Relaxed point defects in Sr3Sc2Cu2Te2O5 (I4/mmm)

Each is one defect in a periodic cell, named by the atoms that it adds and removes. Nearby atoms may have rearranged, and its site needn't be the most stable one. Unless it was free, the lattice is the bulk crystal's, which may come from another functional.

Sc in place of one O atom (Cu18O44Sc19Sr27Te18, charge +3), loosely relaxed in r2SCAN:
126
Lattice="12.4669 0 0 0 12.4669 0 6.2334 6.2334 14.0274" pbc="T T T"
Sc 4.173 4.155 1.946
Sc 8.274 4.207 1.906
Sc 12.543 4.345 1.896
Sc 4.169 8.311 1.943
Sc 8.307 8.312 1.916
Sc 12.516 8.31 1.948
Sc 12.547 12.271 1.893
Sc 8.266 12.408 1.901
Sc 4.174 12.465 1.946
O 10.396 8.312 2.032
O 4.16 2.078 2.175
O 2.052 4.075 2.231
O 6.261 4.12 2.203
O 4.165 6.222 2.19
O 8.347 6.215 2.159
O 2.109 8.309 2.211
O 4.165 10.399 2.19
O 8.339 10.405 2.168
O 2.056 12.546 2.228
O 6.258 12.501 2.214
O 10.444 12.541 2.223
O 8.436 2.073 2.319
O 10.448 4.064 2.266
O 6.237 8.309 2.255
O 12.465 6.273 2.358
O 12.468 10.344 2.358
Sc 10.386 2.066 2.455
Sr 6.26 2.077 3.699
Sr 10.386 6.232 3.702
Sr 2.136 6.265 3.727
Sr 6.224 6.255 3.685
Sr 2.137 10.353 3.728
Sr 6.221 10.367 3.689
Sr 10.385 10.39 3.697
Sr 2.115 2.076 3.762
Te 4.191 4.15 5.339
Te 8.344 8.321 5.304
Te 12.464 8.309 5.342
Te 4.193 12.469 5.348
Sr 10.381 14.562 5.388
Te 12.597 4.245 5.538
Te 8.21 4.282 5.536
Te 4.182 8.308 5.457
Te 8.211 12.349 5.537
Te 12.588 12.375 5.52
Cu 10.409 4.591 6.993
Cu 4.166 6.163 7.018
Cu 6.342 8.329 7.006
Cu 10.397 8.309 6.962
Cu 14.494 8.309 6.999
Cu 4.17 10.445 7.017
Cu 10.426 12.044 7.002
Cu 4.158 14.544 6.992
Cu 7.873 14.545 6.989
Cu 12.869 14.536 7.046
Cu 6.088 4.103 7.11
Cu 14.748 4.091 7.105
Cu 8.384 6.442 7.087
Cu 12.389 6.392 7.093
Cu 8.385 10.2 7.098
Cu 12.391 10.215 7.088
Cu 6.088 12.525 7.128
Cu 14.724 12.542 7.084
Te 10.394 14.543 8.493
Te 6.252 6.247 8.621
Te 14.537 6.225 8.612
Te 6.253 10.384 8.629
Te 14.536 10.409 8.603
Te 10.38 6.349 8.774
Te 10.387 10.275 8.772
Te 6.124 14.548 8.772
Te 14.669 14.541 8.784
Sr 16.621 8.316 10.104
Sr 8.33 12.471 10.242
Sr 8.329 16.621 10.241
Sr 12.514 8.314 10.295
Sr 16.624 12.414 10.317
Sr 12.468 12.466 10.264
Sr 12.467 16.621 10.257
Sr 16.623 16.677 10.318
Sr 8.266 8.315 10.368
O 14.583 8.313 11.698
O 6.234 12.494 11.694
O 12.465 14.544 11.699
O 6.237 16.598 11.693
O 8.322 6.204 11.791
O 12.469 6.251 11.787
O 16.635 6.254 11.816
O 8.319 10.422 11.79
O 12.471 10.376 11.799
O 16.636 10.366 11.806
O 10.401 12.473 11.806
O 14.545 12.464 11.844
O 8.347 14.547 11.8
O 10.403 16.618 11.811
O 14.538 16.627 11.833
O 6.225 8.312 11.947
O 10.371 8.314 11.901
Sc 10.408 6.227 12.025
Sc 14.52 6.21 12.01
Sc 10.407 10.399 12.027
Sc 14.525 10.414 12.016
Sc 6.276 14.545 12.002
Sc 10.417 14.544 12
Sc 14.527 14.546 12.039
O 16.622 14.548 12.013
Sc 6.273 6.187 12.051
Sc 6.27 10.439 12.053
Sr 16.521 8.307 13.343
Sr 8.405 16.6 13.845
Sr 12.513 8.309 13.903
Sr 8.41 12.479 13.852
Sr 12.441 12.584 13.945
Sr 16.744 12.605 13.892
Sr 12.438 16.514 13.939
Sr 16.753 16.492 13.896
O 10.336 6.228 14.007
O 14.491 6.42 13.987
Sr 8.617 8.308 13.978
O 14.52 10.193 13.991
O 10.32 10.402 14.008
O 6.286 10.822 13.998
O 6.319 14.548 13.996
O 10.508 14.544 13.987
O 14.283 14.549 13.998
O 6.299 18.268 13.995

Sc in place of one O atom (Cu18O44Sc19Sr27Te18, charge +5), loosely relaxed in r2SCAN:
126
Lattice="12.4669 0 0 0 12.4669 0 6.2334 6.2334 14.0274" pbc="T T T"
O 12.264 8.309 0.038
O 0.643 0.357 0.152
O 0.645 3.798 0.15
Sc 12.015 2.074 0.389
O 10.878 13.137 1.64
O 10.906 3.446 1.651
Sc 4.181 8.309 1.936
Sc 4.154 4.181 1.963
Sc 8.115 4.189 1.954
Sc 8.366 8.313 1.957
Sc 12.446 8.308 1.983
Sc 4.155 12.444 1.965
Sc 8.133 12.439 1.952
O 4.248 2.078 2.087
Sc 12.685 4.37 2.082
O 2.078 8.311 2.14
Sc 12.679 12.247 2.085
O 8.243 2.082 2.177
O 4.152 6.244 2.177
O 8.498 6.174 2.204
O 12.433 6.253 2.24
O 6.295 8.316 2.169
O 4.154 10.379 2.161
O 12.441 10.365 2.236
O 8.498 10.451 2.207
O 6.201 4.222 2.324
O 6.209 12.401 2.308
O 10.403 8.314 2.398
O 2.15 4.077 2.529
O 2.148 12.543 2.524
Sr 10.296 2.078 3.672
Sr 6.252 6.281 3.738
Sr 6.258 10.346 3.736
Sr 6.215 2.077 3.763
Sr 2.197 6.293 3.823
Sr 2.195 10.328 3.818
Sr 10.387 6.363 3.898
Sr 10.388 10.265 3.897
Sr 2.387 2.078 4.004
Te 12.491 4.1 5.271
Te 12.497 12.525 5.266
Te 8.367 4.167 5.38
Te 4.249 8.31 5.395
Te 8.363 12.463 5.374
Te 4.277 4.223 5.521
Te 8.292 8.314 5.504
Te 12.577 8.314 5.474
Te 4.279 12.395 5.511
Cu 10.501 4.078 6.968
Cu 14.565 4.177 6.983
Cu 12.452 6.133 6.977
Cu 10.465 8.305 7.022
Cu 12.451 10.497 6.977
Cu 14.579 12.44 6.979
Cu 10.501 12.524 6.951
Cu 4.16 14.534 7.028
Cu 8.246 14.548 6.993
Cu 12.358 14.535 7.012
Cu 6.38 4.183 7.098
Cu 8.19 6.192 7.08
Cu 4.137 6.338 7.115
Cu 6.229 8.324 7.112
Cu 14.715 8.301 7.066
Cu 4.142 10.283 7.116
Cu 8.182 10.439 7.059
Cu 6.378 12.465 7.096
Te 10.369 6.176 8.559
Te 14.501 6.222 8.64
Te 10.362 10.444 8.554
Te 14.505 10.399 8.636
Te 10.307 14.536 8.633
Te 14.491 14.539 8.559
Te 6.219 14.551 8.687
Te 6.165 6.261 8.754
Te 6.166 10.373 8.756
Sr 8.414 8.313 10.089
Sr 12.436 8.312 10.226
Sr 12.427 12.508 10.212
Sr 12.426 16.582 10.217
Sr 8.251 12.447 10.297
Sr 16.586 12.468 10.303
Sr 8.252 16.646 10.299
Sr 16.588 16.625 10.303
Sr 16.547 8.316 10.437
O 12.401 6.16 11.682
O 8.263 6.392 11.674
O 8.264 10.237 11.676
O 12.401 10.472 11.68
O 10.451 8.313 11.847
O 14.433 8.313 11.798
O 10.289 12.474 11.83
O 14.486 12.502 11.807
O 16.61 14.542 11.771
O 10.289 16.618 11.832
O 14.488 16.592 11.791
O 8.265 14.545 11.924
O 12.426 14.542 11.851
O 16.571 6.119 11.984
Sc 10.37 6.201 11.956
Sc 14.437 6.151 11.991
Sc 10.37 10.422 11.956
Sc 14.435 10.475 11.995
O 16.569 10.508 11.99
Sc 10.362 14.547 11.993
Sc 14.497 14.549 12.029
O 6.277 12.419 12.086
Sc 6.199 14.546 12.11
O 6.278 16.673 12.086
Sc 6.265 6.228 12.189
Sc 6.265 10.398 12.194
O 5.715 8.312 12.432
Sr 8.827 8.314 13.802
Sr 12.237 8.302 13.904
Sr 15.612 8.314 13.919
Sr 12.316 12.454 13.873
Sr 8.42 12.628 13.914
Sr 16.5 12.618 13.885
Sr 8.413 16.454 13.927
Sr 16.497 16.5 13.9
Sr 12.313 16.64 13.91
O 10.419 6.222 13.981
O 14.236 6.251 14.001
O 10.416 10.407 13.98
O 14.228 10.367 14.003
O 10.372 14.538 13.987
O 14.738 14.555 14.015

Sc in place of one O atom (Cu18O44Sc19Sr27Te18, charge -1), loosely relaxed in r2SCAN:
126
Lattice="12.4669 0 0 0 12.4669 0 6.2334 6.2334 14.0274" pbc="T T T"
O 4.251 12.366 0.011
Sr 2.429 2.051 0.051
O 10.318 4.199 1.506
O 8.261 2.09 1.788
Sc 12.562 4.192 1.811
Sc 8.182 4.258 1.799
Sc 8.304 8.301 1.939
Sc 8.314 12.408 1.927
Sc 12.45 12.487 1.912
Sc 4.202 4.168 1.958
Sc 4.174 8.33 1.976
O 10.392 8.285 1.988
Sc 12.491 8.286 1.972
Sc 4.2 12.443 1.986
O 4.183 2.07 2.11
O 2.065 12.506 2.125
Sc 10.334 2.277 2.242
O 2.107 4.097 2.223
O 4.146 6.245 2.202
O 8.295 6.247 2.245
O 2.096 8.309 2.227
O 6.23 8.325 2.289
O 4.159 10.39 2.28
O 8.37 10.375 2.283
O 12.424 10.364 2.319
O 6.273 12.449 2.293
O 6.213 4.154 2.387
O 12.448 6.233 2.357
O 10.362 12.616 2.427
Sr 2.044 2.096 3.737
Sr 6.31 2.076 3.687
Sr 10.392 6.077 3.666
Sr 2.091 6.212 3.716
Sr 6.227 6.248 3.746
Sr 2.07 10.37 3.689
Sr 6.261 10.353 3.748
Sr 10.405 10.395 3.737
Sr 10.573 14.43 5.074
Te 4.184 12.473 5.311
Te 4.221 4.139 5.423
Te 8.319 4.157 5.377
Te 8.366 8.212 5.382
Te 12.443 8.236 5.355
Te 4.139 8.304 5.469
Te 8.234 12.336 5.535
Te 12.621 4.257 5.593
Te 12.681 12.259 5.611
Cu 10.37 4.463 7.011
Cu 6.304 8.303 7.011
Cu 10.427 8.281 7.025
Cu 14.451 8.333 7.029
Cu 4.166 10.463 7.008
Cu 10.439 12.101 7.037
Cu 4.157 14.498 6.977
Cu 12.86 14.52 7.033
Cu 8.099 14.552 7.03
Cu 6.35 4.27 7.087
Cu 8.257 6.147 7.068
Cu 4.196 6.175 7.063
Cu 8.382 10.184 7.081
Cu 14.79 12.526 7.147
Cu 6.115 12.565 7.087
Cu 14.711 4.145 7.155
Cu 12.421 6.325 7.179
Cu 12.414 10.13 7.155
Te 10.416 14.539 8.442
Te 6.24 10.405 8.622
Te 6.227 6.308 8.738
Te 14.576 6.289 8.696
Te 14.575 10.388 8.666
Te 6.165 14.604 8.69
Te 10.328 6.314 8.764
Te 10.36 10.268 8.769
Te 14.681 14.559 8.783
Sr 16.638 8.352 10.195
Sr 8.344 12.499 10.238
Sr 12.445 12.504 10.21
Sr 12.461 16.624 10.224
Sr 12.492 8.287 10.323
Sr 16.629 12.446 10.345
Sr 8.329 16.624 10.266
Sr 16.641 16.668 10.318
Sr 8.272 8.306 10.409
O 12.433 10.414 11.568
O 6.25 12.513 11.6
O 8.35 10.418 11.736
O 14.503 12.502 11.734
O 12.453 14.559 11.716
O 6.251 16.599 11.672
O 10.4 16.627 11.739
O 14.539 16.605 11.694
O 12.471 6.216 11.76
O 16.615 6.27 11.815
O 10.406 12.498 11.817
O 8.345 14.553 11.76
O 8.318 6.219 11.933
O 6.201 8.333 11.85
O 10.391 8.305 11.938
O 14.502 8.325 11.935
Sc 14.532 6.164 12.026
Sc 10.425 10.407 12.019
O 16.611 10.432 11.964
Sc 14.449 10.461 12.027
Sc 6.282 14.542 12.013
Sc 10.405 14.583 12.022
Sc 14.529 14.555 12.039
O 16.632 14.554 12.003
Sc 6.251 6.177 12.089
Sc 10.421 6.206 12.061
Sc 6.324 10.477 12.078
Sr 16.65 8.308 13.365
O 13.971 10.584 13.924
O 6.495 11.02 13.94
Sr 12.417 12.592 13.898
Sr 12.629 8.238 13.98
O 10.405 10.488 14.005
Sr 16.812 12.449 13.991
Sr 8.486 12.508 13.967
O 6.365 14.589 14.007
O 10.456 14.577 14.013
O 14.286 14.614 14.005
Sr 16.755 16.424 14.01
Sr 12.494 16.609 13.983
Sr 8.258 16.661 14.006
O 18.604 18.202 14.005
O 14.401 18.462 13.994

Sc in place of one O atom (Cu18O44Sc19Sr27Te18, charge -3), relaxed in r2SCAN:
126
Lattice="12.4669 0 0 0 12.4669 0 6.2334 6.2334 14.0274" pbc="T T T"
Sr 1.996 2.112 0.03
O 0.086 4.485 0.005
Sr 2.176 6.232 0.001
Sr 10.385 6.22 0.02
O 0.087 7.991 0
Sr 2.017 10.343 0.04
Sr 6.312 10.528 0.019
O 7.987 12.458 0.005
Sc 10.15 12.464 0.011
Sc 12.489 12.458 1.674
Sc 4.161 12.47 1.923
Sc 4.187 4.196 1.956
Sc 8.25 4.183 1.998
Sc 12.551 4.246 2.018
Sc 12.553 8.224 2.01
Sc 4.192 8.271 1.953
Sc 8.254 8.288 1.995
O 2.089 12.462 2.025
O 4.133 2.109 2.13
O 12.546 2.173 2.133
O 10.394 4.237 2.126
O 10.397 8.239 2.13
O 4.141 10.361 2.124
Sc 8.21 12.472 2.102
O 10.386 12.468 2.093
O 8.24 2.118 2.247
O 2.124 4.218 2.199
O 2.128 8.256 2.184
O 12.549 10.292 2.167
O 6.219 4.189 2.307
O 8.278 6.238 2.308
O 6.225 8.287 2.301
O 8.242 10.356 2.261
O 6.158 12.467 2.349
O 4.179 6.236 2.386
O 12.499 6.239 2.478
Sr 2.052 2.048 3.63
Sr 10.452 2.047 3.551
Sr 2.064 10.423 3.641
Sr 10.453 10.42 3.552
Sr 6.179 2.095 3.744
Sr 2.138 6.234 3.809
Sr 6.217 6.236 3.817
Sr 10.368 6.237 3.75
Sr 6.19 10.379 3.758
Te 8.377 12.474 5.243
Te 8.318 4.131 5.391
Te 12.451 4.135 5.372
Te 4.134 8.347 5.446
Te 8.343 8.348 5.408
Te 12.481 8.328 5.387
Te 4.129 12.47 5.364
Te 12.466 12.476 5.38
Te 4.114 4.127 5.455
Cu 8.301 14.442 6.934
Cu 10.397 4.174 6.986
Cu 6.241 4.26 7.017
Cu 4.214 6.244 7.048
Cu 8.252 6.242 6.992
Cu 12.489 6.235 7.049
Cu 6.253 8.247 7.012
Cu 10.436 8.244 7.009
Cu 12.501 10.41 7.015
Cu 4.248 10.453 7.032
Cu 8.225 10.508 6.95
Cu 6.313 12.438 6.975
Cu 10.355 12.451 7.008
Cu 14.529 12.469 7.028
Cu 4.205 14.483 7.041
Cu 12.488 14.527 7.04
Cu 14.441 4.207 7.059
Cu 14.499 8.286 7.064
Te 10.359 10.347 8.573
Te 14.588 10.372 8.634
Te 6.271 14.58 8.627
Te 10.364 14.571 8.591
Te 14.58 14.571 8.639
Te 6.24 6.241 8.74
Te 10.346 6.213 8.651
Te 14.585 6.241 8.7
Te 6.254 10.333 8.69
Sr 8.369 12.462 10.208
Sr 12.456 12.462 10.205
Sr 12.434 8.328 10.278
Sr 16.631 12.466 10.271
Sr 12.435 16.611 10.276
Sr 8.288 8.275 10.435
Sr 8.284 16.655 10.43
Sr 16.694 16.653 10.448
Sr 16.692 8.28 10.471
O 6.279 12.465 11.556
O 10.419 12.467 11.629
O 12.409 6.24 11.682
O 12.462 10.415 11.717
O 14.507 12.467 11.699
O 12.463 14.519 11.706
O 14.48 8.343 11.786
O 8.365 10.44 11.822
O 8.364 14.492 11.813
O 14.493 16.587 11.765
Sc 14.455 6.224 11.945
O 16.6 6.229 11.935
O 10.395 8.339 11.874
O 16.628 10.469 11.888
O 16.631 14.465 11.86
O 6.284 16.521 11.924
O 10.393 16.598 11.878
O 8.322 6.234 12.009
O 6.291 8.401 11.952
Sc 14.495 10.422 12.019
Sc 6.326 10.475 12.011
Sc 6.327 14.455 12.005
Sc 14.491 14.511 12.01
Sc 10.402 6.233 12.094
Sc 10.426 10.431 12.064
Sc 10.429 14.507 12.055
Sc 6.256 6.228 12.383
O 10.752 6.236 14.023
Sr 12.559 8.16 13.999
Sr 16.794 9.131 14.012
O 14.462 10.518 14.022
O 10.484 10.719 14.023
Sr 12.475 12.465 14.022
O 10.491 14.229 14.018
O 14.456 14.435 14.018
Sr 16.783 15.788 13.99

Sc in place of one O atom (Cu18O44Sc19Sr27Te18, charge +2, atomic moments summing to 0.6 μB), loosely relaxed in r2SCAN:
126
Lattice="12.4669 0 0 0 12.4669 0 6.2334 6.2334 14.0274" pbc="T T T"
Sr 2.42 2.075 0
O 8.29 2.075 1.925
Sc 8.231 4.271 1.895
Sc 12.511 4.279 1.906
Sc 4.164 8.312 1.946
Sc 8.286 8.313 1.926
Sc 8.224 12.345 1.887
Sc 12.517 12.341 1.9
Sc 4.18 4.17 1.962
O 10.388 8.312 2.04
Sc 12.509 8.312 1.959
Sc 4.181 12.451 1.96
O 4.163 2.078 2.136
O 2.052 4.083 2.21
O 10.374 4.109 2.204
O 4.134 6.232 2.213
O 2.091 8.31 2.231
O 4.133 10.391 2.216
O 2.054 12.54 2.207
O 10.373 12.498 2.164
O 6.233 4.156 2.296
O 8.312 6.256 2.267
O 12.443 6.254 2.321
O 6.216 8.31 2.264
O 8.308 10.366 2.271
O 12.447 10.368 2.321
O 6.229 12.466 2.299
Sc 10.259 2.068 2.356
Sr 6.277 2.076 3.692
Sr 10.372 6.232 3.709
Sr 2.116 6.256 3.716
Sr 6.21 6.273 3.731
Sr 2.116 10.368 3.718
Sr 6.207 10.353 3.731
Sr 10.373 10.397 3.704
Sr 2.106 2.076 3.753
Sr 10.521 14.554 5.244
Te 12.438 8.312 5.343
Te 4.205 4.134 5.356
Te 8.325 8.322 5.367
Te 4.199 12.484 5.361
Te 8.267 4.241 5.499
Te 4.135 8.309 5.469
Te 8.275 12.394 5.487
Te 12.638 4.307 5.574
Te 12.631 12.326 5.568
Cu 10.427 4.559 7.007
Cu 4.171 6.164 7.021
Cu 6.277 8.303 7.02
Cu 10.393 8.311 6.985
Cu 14.444 8.338 7.024
Cu 4.166 10.447 7.022
Cu 10.434 12.107 7.046
Cu 4.171 14.541 6.995
Cu 8.036 14.536 7.037
Cu 12.932 14.542 6.994
Cu 6.179 4.102 7.087
Cu 14.77 4.098 7.111
Cu 8.384 6.371 7.085
Cu 12.417 6.437 7.148
Cu 12.411 10.195 7.133
Cu 8.381 10.288 7.081
Cu 6.183 12.492 7.083
Cu 14.765 12.525 7.125
Te 10.417 14.544 8.46
Te 6.253 6.231 8.636
Te 14.561 6.246 8.64
Te 6.253 10.38 8.635
Te 14.557 10.388 8.649
Te 6.166 14.537 8.726
Te 10.375 6.341 8.77
Te 10.378 10.28 8.764
Te 14.684 14.55 8.775
Sr 16.642 8.313 10.125
Sr 8.34 12.477 10.248
Sr 12.457 12.484 10.231
Sr 8.34 16.607 10.248
Sr 12.459 16.605 10.226
Sr 12.509 8.314 10.328
Sr 16.64 12.429 10.315
Sr 16.64 16.659 10.316
Sr 8.275 8.312 10.379
O 12.463 6.218 11.71
O 12.464 10.406 11.723
O 6.241 12.489 11.705
O 14.538 12.487 11.725
O 12.46 14.545 11.724
O 6.242 16.598 11.705
O 14.536 16.601 11.725
O 8.331 6.204 11.798
O 16.625 6.252 11.843
O 8.329 10.418 11.803
O 16.625 10.366 11.833
O 10.398 12.475 11.792
O 8.344 14.544 11.763
O 10.4 16.613 11.794
O 6.211 8.31 11.874
O 10.383 8.311 11.92
O 14.538 8.311 11.907
Sc 6.289 6.177 12.042
Sc 10.422 6.221 12.027
Sc 14.51 6.166 12.01
Sc 6.286 10.445 12.046
Sc 10.421 10.401 12.03
Sc 14.513 10.457 12.014
Sc 6.287 14.543 12.012
Sc 10.41 14.543 12.011
Sc 14.54 14.544 12.024
O 16.635 14.545 11.991
Sr 16.637 8.309 13.327
Sr 8.434 12.452 13.916
Sr 12.476 12.54 13.908
Sr 16.78 12.598 13.944
Sr 12.473 16.547 13.895
Sr 16.786 16.503 13.941
Sr 8.436 16.635 13.911
Sr 12.645 8.315 13.965
O 10.363 10.455 14.014
O 14.314 10.558 13.977
O 6.273 10.757 13.997
O 6.306 14.544 14.004
O 10.433 14.545 13.993
O 14.313 14.542 13.993
O 6.29 18.33 13.992
O 14.294 18.528 13.972
O 10.366 18.634 14.012

Sc in place of one O atom (Cu18O44Sc19Sr27Te18, charge +4, atomic moments summing to 0.4 μB), loosely relaxed in r2SCAN:
126
Lattice="12.4669 0 0 0 12.4669 0 6.2334 6.2334 14.0274" pbc="T T T"
O 12.448 0.321 0.005
O 12.456 3.777 0.017
O 4.174 8.33 0.041
Sc 4.163 4.115 1.927
Sc 8.282 4.152 1.885
Sc 12.499 4.206 1.91
Sc 8.37 8.323 1.914
Sc 12.43 8.321 1.905
Sc 12.501 12.414 1.909
Sc 4.161 12.507 1.933
Sc 8.278 12.462 1.884
Sc 4.166 8.32 1.979
O 4.137 6.213 2.112
O 8.394 6.195 2.075
O 12.412 6.198 2.08
O 2.046 8.318 2.105
O 6.279 8.318 2.109
O 4.135 10.417 2.148
O 8.385 10.434 2.127
O 12.42 10.432 2.124
O 2.042 4.071 2.22
O 6.256 4.144 2.166
O 6.253 12.483 2.166
O 2.04 12.568 2.218
O 4.178 2.078 2.288
O 10.43 3.87 2.296
O 10.399 8.323 2.338
O 10.428 12.746 2.273
O 8.368 2.074 2.405
Sc 10.191 2.065 3.149
Sr 6.208 2.081 3.641
Sr 6.242 6.249 3.61
Sr 10.389 6.236 3.583
Sr 2.095 6.256 3.63
Sr 2.089 10.395 3.647
Sr 6.242 10.396 3.632
Sr 10.388 10.401 3.626
Sr 2.191 2.089 3.713
Te 4.198 4.188 5.329
Te 4.152 8.315 5.338
Te 8.312 8.332 5.317
Te 12.461 8.348 5.314
Te 12.498 12.512 5.341
Te 8.297 4.223 5.366
Te 12.552 4.247 5.369
Te 4.184 12.465 5.356
Te 8.344 12.505 5.365
Sr 10.443 14.663 6.396
Cu 10.414 5.228 6.482
Cu 10.425 11.608 6.581
Cu 7.403 14.583 6.572
Cu 13.447 14.599 6.571
Cu 6.231 8.309 6.95
Cu 4.175 6.242 6.983
Cu 10.393 8.1 6.951
Cu 14.508 8.313 6.951
Cu 8.317 10.294 7.024
Cu 12.547 10.341 7.016
Cu 4.18 10.399 6.974
Cu 6.155 12.446 7.039
Cu 14.639 12.43 7.024
Cu 4.168 14.578 6.978
Cu 6.093 4.179 7.094
Cu 14.765 4.186 7.088
Cu 8.296 6.406 7.069
Cu 12.506 6.44 7.071
Te 6.248 6.235 8.607
Te 14.565 6.237 8.605
Te 6.261 10.388 8.585
Te 14.575 10.385 8.6
Te 10.419 10.291 8.669
Te 6.216 14.528 8.745
Te 14.605 14.521 8.75
Te 10.402 6.182 8.771
Te 10.39 14.475 9.217
Sr 16.65 8.307 10.2
Sr 8.307 8.299 10.282
Sr 12.502 8.295 10.278
Sr 16.653 12.406 10.317
Sr 16.651 16.652 10.309
Sr 8.29 12.404 10.396
Sr 12.508 12.407 10.384
Sr 8.29 16.624 10.398
Sr 12.507 16.623 10.379
O 6.23 8.3 11.655
O 14.582 8.299 11.667
O 16.639 14.526 11.707
O 8.322 6.24 11.822
O 12.486 6.24 11.839
O 16.645 6.251 11.798
O 10.412 8.297 11.754
O 8.322 10.348 11.82
O 12.486 10.346 11.832
O 16.645 10.345 11.8
O 6.225 12.43 11.916
O 14.582 12.438 11.889
O 6.217 16.634 11.889
O 14.589 16.627 11.857
Sc 14.566 6.249 12.026
Sc 14.568 10.347 12.041
Sc 14.585 14.537 12.047
O 10.409 16.632 12.017
Sc 10.404 6.25 12.052
Sc 6.253 6.261 12.066
Sc 6.251 10.334 12.084
Sc 10.405 10.344 12.059
O 10.41 12.428 12.054
Sc 6.23 14.535 12.081
O 8.297 14.533 12.075
Sc 10.413 14.531 12.077
O 12.516 14.534 12.054
Sr 16.624 8.291 13.675
Sr 12.465 8.302 13.849
Sr 16.613 12.614 13.839
Sr 16.616 16.503 13.825
Sr 8.39 8.299 13.87
Sr 12.39 12.558 13.948
Sr 8.521 16.534 13.944
Sr 12.382 16.541 13.935
O 10.355 6.363 14.017
O 14.594 6.462 13.991
O 14.589 10.1 13.998
O 10.352 10.205 14.017
Sr 8.519 12.549 13.952
O 14.837 14.566 14.003
O 18.366 14.562 14.014

Sc in place of one O atom (Cu18O44Sc19Sr27Te18, charge -2, atomic moments summing to 0.9 μB), relaxed in r2SCAN:
126
Lattice="12.4669 0 0 0 12.4669 0 6.2334 6.2334 14.0274" pbc="T T T"
O 4.512 0.003 0.004
Sr 2.048 2.089 0.017
Sr 10.589 2.856 -0.001
O 8.27 4.293 -0.001
O 0.101 4.435 0.002
O 4.223 4.453 0
Sr 2.17 6.238 0
Sr 6.231 6.226 0.003
Sr 10.319 6.226 0.019
O 0.094 8.037 -0.001
Sr 2.054 10.358 0.021
Sr 6.282 10.489 0.002
O 7.901 12.462 0.003
Sc 10.107 12.464 0.007
Sc 12.475 12.459 1.635
Sc 4.171 12.47 1.946
Sc 4.179 4.194 1.962
Sc 8.259 4.18 1.994
Sc 12.555 4.238 2.014
Sc 12.551 8.236 2.01
Sc 4.183 8.273 1.959
Sc 8.259 8.29 1.993
O 4.145 2.109 2.135
O 10.401 4.226 2.122
O 10.399 8.248 2.116
O 4.153 10.362 2.128
O 2.104 12.467 2.07
Sc 8.187 12.472 2.059
O 10.348 12.474 2.119
O 8.246 2.114 2.242
O 12.513 2.17 2.157
O 2.121 4.203 2.232
O 2.122 8.273 2.203
O 12.515 10.306 2.177
O 8.241 10.36 2.245
O 6.223 4.191 2.275
O 8.289 6.236 2.295
O 6.225 8.284 2.279
O 4.17 6.236 2.371
O 6.159 12.468 2.425
O 12.505 6.239 2.451
Sr 2.051 2.05 3.636
Sr 10.428 2.054 3.573
Sr 2.057 10.427 3.639
Sr 10.424 10.42 3.57
Sr 6.185 2.104 3.741
Sr 10.382 6.236 3.731
Sr 6.187 10.372 3.748
Sr 2.13 6.241 3.805
Sr 6.22 6.238 3.783
Te 8.319 12.48 5.345
Te 4.138 4.137 5.429
Te 8.318 4.137 5.359
Te 12.459 4.152 5.41
Te 4.144 8.348 5.427
Te 8.331 8.33 5.366
Te 12.475 8.346 5.399
Te 4.107 12.479 5.39
Te 12.455 12.479 5.392
Cu 6.249 4.204 7.019
Cu 10.353 4.166 6.998
Cu 14.519 4.175 7.039
Cu 4.189 6.25 7.026
Cu 8.267 6.226 6.974
Cu 12.481 6.258 7.042
Cu 6.264 8.257 7.007
Cu 10.393 8.261 6.99
Cu 14.523 8.295 7.046
Cu 4.173 10.441 7.022
Cu 8.316 10.416 6.962
Cu 12.53 10.441 7.023
Cu 6.236 12.445 6.996
Cu 10.353 12.449 7.012
Cu 4.179 14.522 7.031
Cu 8.36 14.529 6.991
Cu 12.534 14.535 7.016
Cu 14.518 12.472 7.055
Te 10.348 6.221 8.629
Te 10.393 10.346 8.597
Te 6.262 10.351 8.618
Te 6.273 14.563 8.611
Te 10.41 14.562 8.611
Te 6.241 6.232 8.67
Te 14.575 6.232 8.671
Te 14.584 10.37 8.663
Te 14.587 14.568 8.663
Sr 8.379 12.46 10.218
Sr 12.47 12.458 10.236
Sr 12.435 8.324 10.28
Sr 16.637 12.463 10.292
Sr 12.438 16.607 10.282
Sr 8.304 8.275 10.407
Sr 16.677 16.645 10.445
Sr 8.302 16.652 10.41
Sr 16.675 8.285 10.456
O 12.402 6.235 11.621
O 6.291 12.462 11.572
O 10.421 12.463 11.651
O 14.529 12.462 11.718
O 12.468 14.516 11.735
O 14.488 8.341 11.79
O 8.366 10.427 11.802
O 12.468 10.411 11.756
O 8.367 14.499 11.807
O 14.495 16.586 11.785
O 16.591 6.229 11.916
O 10.403 8.337 11.896
O 6.283 8.396 11.879
O 16.645 10.455 11.903
O 16.643 14.473 11.888
O 6.282 16.53 11.875
O 10.401 16.594 11.899
O 8.346 6.235 11.961
Sc 14.441 6.227 11.97
Sc 14.504 10.414 12.03
Sc 6.331 10.467 12.016
Sc 6.331 14.462 12.01
Sc 14.499 14.513 12.024
Sc 10.41 6.231 12.089
Sc 10.422 10.427 12.065
Sc 10.427 14.504 12.059
Sc 6.247 6.229 12.404
Sr 12.521 8.203 13.991
O 10.476 14.252 14.023
O 14.492 14.414 14.023
Sr 16.806 15.829 14.001
